Relaxed crystal structures

Be4Te3Se (P-43m), relaxed in r2SCAN+rVV10:
{"group": "P-43m", "cell": {"a": 5.52}, "sites": [["Be", "4e", 0.2394, 0.2394, 0.2394], ["Te", "3c", 0, 0.5, 0.5], ["Se", "1a", 0, 0, 0]]}
